Relaxed structures from a DFT study of the Σ3 (110) twist grain boundary in bcc Mo

They can include metastable forms and reference structures, such as a clean host or a free molecule. Learned potentials proposed many of the starting structures, and made any amorphous part.

One form of the boundary (Mo39), relaxed in r2SCAN:
39
Lattice="7.7178 0 0.0031 0 2.7287 0.0033 -1.3056 -1.0654 29.0993" pbc="T T T"
Mo 5.154 0.49 0.001
Mo 0 1.364 0
Mo 2.575 2.274 0.001
Mo 1.288 0.452 2.228
Mo 3.859 1.365 2.234
Mo 6.43 2.277 2.229
Mo 0 1.367 4.441
Mo 5.143 0.452 4.455
Mo 2.573 2.276 4.455
Mo 6.441 2.293 6.647
Mo 1.278 0.444 6.651
Mo 3.859 1.352 6.718
Mo -0.001 1.32 8.947
Mo 2.579 0.382 9.017
Mo 5.136 2.223 9.015
Mo 6.43 0.394 11.211
Mo 3.857 1.304 11.222
Mo 1.282 2.219 11.21
Mo 2.568 0.392 13.434
Mo -0.005 1.305 13.429
Mo 5.145 2.217 13.435
Mo 1.279 -0.518 15.666
Mo 6.429 0.394 15.672
Mo 3.856 1.307 15.667
Mo 5.142 -0.52 17.891
Mo 2.567 0.395 17.879
Mo -0.006 1.305 17.89
Mo 1.288 -0.525 20.086
Mo 3.845 1.317 20.084
Mo 6.425 0.379 20.154
Mo 2.565 0.347 22.383
Mo 5.146 1.255 22.45
Mo -0.017 -0.595 22.455
Mo 3.851 -0.577 24.646
Mo 1.28 1.247 24.646
Mo 6.424 0.332 24.66
Mo -0.006 -0.578 26.872
Mo 2.565 0.334 26.868
Mo 5.136 1.247 26.873

The boundary's supercell (Mo156), relaxed in r2SCAN:
156
Lattice="7.7178 5.4573 0 -7.7178 5.4573 0 -1.2939 -1.0299 29.1011" pbc="T T T"
Mo 0 1.364 0
Mo 2.575 2.277 0
Mo -2.576 3.18 0
Mo 0 4.093 0
Mo -5.142 5.005 0
Mo 2.576 5.005 0
Mo -2.576 5.91 0
Mo 5.142 5.91 0
Mo 0 6.821 0
Mo 2.576 7.734 0
Mo -2.575 8.638 0
Mo 0 9.551 0
Mo -1.289 2.278 2.23
Mo 1.288 3.182 2.229
Mo -3.859 4.095 2.235
Mo 3.858 4.095 2.235
Mo -1.289 5.006 2.23
Mo 6.429 5.006 2.23
Mo -6.429 5.91 2.229
Mo 1.289 5.91 2.229
Mo -3.86 6.823 2.235
Mo 3.858 6.824 2.235
Mo -1.289 7.735 2.23
Mo 1.289 8.639 2.228
Mo 0 1.369 4.442
Mo 0 4.098 4.442
Mo 0 6.827 4.442
Mo 0 9.555 4.442
Mo 2.573 2.275 4.455
Mo -2.573 3.185 4.457
Mo -5.145 5.004 4.456
Mo 2.573 5.004 4.455
Mo -2.573 5.914 4.456
Mo 5.144 5.914 4.456
Mo 2.573 7.732 4.456
Mo -2.574 8.643 4.456
Mo -1.274 2.298 6.649
Mo -1.274 5.027 6.648
Mo 6.444 5.027 6.648
Mo -1.274 7.755 6.649
Mo 1.276 3.172 6.654
Mo -3.859 4.084 6.717
Mo 3.859 4.084 6.716
Mo -6.441 5.901 6.654
Mo 1.276 5.901 6.653
Mo -3.86 6.813 6.717
Mo 3.859 6.812 6.717
Mo 1.277 8.629 6.654
Mo -0.001 1.321 8.952
Mo -2.583 2.224 9.011
Mo -5.138 3.108 9.017
Mo 2.58 3.107 9.017
Mo 0 4.049 8.952
Mo -2.582 4.952 9.01
Mo 5.135 4.952 9.01
Mo -5.138 5.836 9.018
Mo 2.58 5.836 9.017
Mo 0 6.778 8.951
Mo -2.583 7.681 9.01
Mo 0 9.506 8.952
Mo -1.288 0.396 11.211
Mo 1.282 2.215 11.211
Mo -1.289 3.125 11.211
Mo -3.86 4.033 11.222
Mo 3.858 4.033 11.222
Mo -6.436 4.944 11.211
Mo 1.282 4.944 11.211
Mo -1.289 5.853 11.211
Mo -3.86 6.762 11.222
Mo 3.858 6.762 11.222
Mo 1.282 7.673 11.211
Mo -1.288 8.582 11.211
Mo -0.006 1.306 13.428
Mo -2.572 2.216 13.435
Mo -5.149 3.121 13.434
Mo 2.569 3.121 13.434
Mo -0.005 4.034 13.427
Mo -2.572 4.945 13.435
Mo 5.146 4.945 13.435
Mo -5.149 5.85 13.434
Mo 2.569 5.849 13.434
Mo -0.006 6.763 13.427
Mo -2.572 7.674 13.435
Mo -0.006 9.492 13.428
Mo -1.288 0.393 15.674
Mo 1.278 2.211 15.666
Mo -1.288 3.122 15.674
Mo -3.863 4.035 15.667
Mo 3.855 4.035 15.667
Mo -6.44 4.94 15.666
Mo 1.278 4.94 15.666
Mo -1.288 5.85 15.674
Mo -3.863 6.764 15.667
Mo 3.855 6.764 15.667
Mo 1.278 7.668 15.666
Mo -1.288 8.579 15.673
Mo -0.006 1.303 17.89
Mo -2.576 2.212 17.89
Mo -5.152 3.123 17.879
Mo 2.566 3.123 17.879
Mo -0.005 4.031 17.891
Mo -2.576 4.941 17.89
Mo 5.142 4.941 17.89
Mo -5.152 5.852 17.879
Mo 2.566 5.852 17.879
Mo -0.005 6.76 17.89
Mo -2.576 7.669 17.89
Mo -0.006 9.489 17.89
Mo -1.293 0.379 20.149
Mo 1.289 2.203 20.091
Mo -1.294 3.107 20.15
Mo -3.874 4.049 20.084
Mo 3.844 4.049 20.084
Mo -6.429 4.932 20.091
Mo 1.289 4.933 20.091
Mo -1.294 5.836 20.149
Mo -3.874 6.777 20.084
Mo 3.844 6.777 20.084
Mo 1.289 7.661 20.091
Mo -1.293 8.564 20.149
Mo -2.571 1.255 22.447
Mo -5.153 3.073 22.385
Mo 2.566 3.072 22.385
Mo -2.57 3.984 22.448
Mo 5.147 3.984 22.447
Mo -5.153 5.801 22.385
Mo 2.565 5.801 22.384
Mo -2.57 6.713 22.447
Mo -0.02 2.129 22.453
Mo -7.738 4.857 22.453
Mo -0.02 4.857 22.453
Mo -0.02 7.586 22.452
Mo 1.28 1.242 24.645
Mo -3.867 2.152 24.646
Mo -6.438 3.971 24.645
Mo 1.279 3.971 24.645
Mo -3.867 4.881 24.646
Mo 3.851 4.881 24.646
Mo 1.279 6.7 24.644
Mo -3.867 7.61 24.646
Mo -1.294 0.33 24.659
Mo -1.294 3.058 24.659
Mo -1.294 5.787 24.659
Mo -1.294 8.516 24.659
Mo -2.583 1.246 26.873
Mo -0.005 2.15 26.871
Mo -5.152 3.061 26.866
Mo 2.566 3.061 26.866
Mo -2.583 3.974 26.873
Mo 5.135 3.974 26.873
Mo -7.723 4.878 26.871
Mo -0.005 4.878 26.871
Mo -5.152 5.79 26.866
Mo 2.565 5.79 26.866
Mo -2.582 6.703 26.872
Mo -0.005 7.607 26.871
